Relaxed crystal structures

RbMnTe2 (I-4m2), relaxed in PBE:
{"group": "I-4m2", "cell": {"a": 4.391, "c": 14.747}, "sites": [["Rb", "2a", 0, 0, 0], ["Mn", "2c", 0, 0.5, 0.25], ["Te", "4e", 0, 0, 0.3499]]}

RbMnN2 (Fd-3m), relaxed in PBE:
{"group": "Fd-3m", "origin": 2, "cell": {"a": 8.033}, "sites": [["Rb", "8a", 0.125, 0.125, 0.125], ["Mn", "8b", 0.375, 0.375, 0.375], ["N", "16d", 0.5, 0.5, 0.5]]}
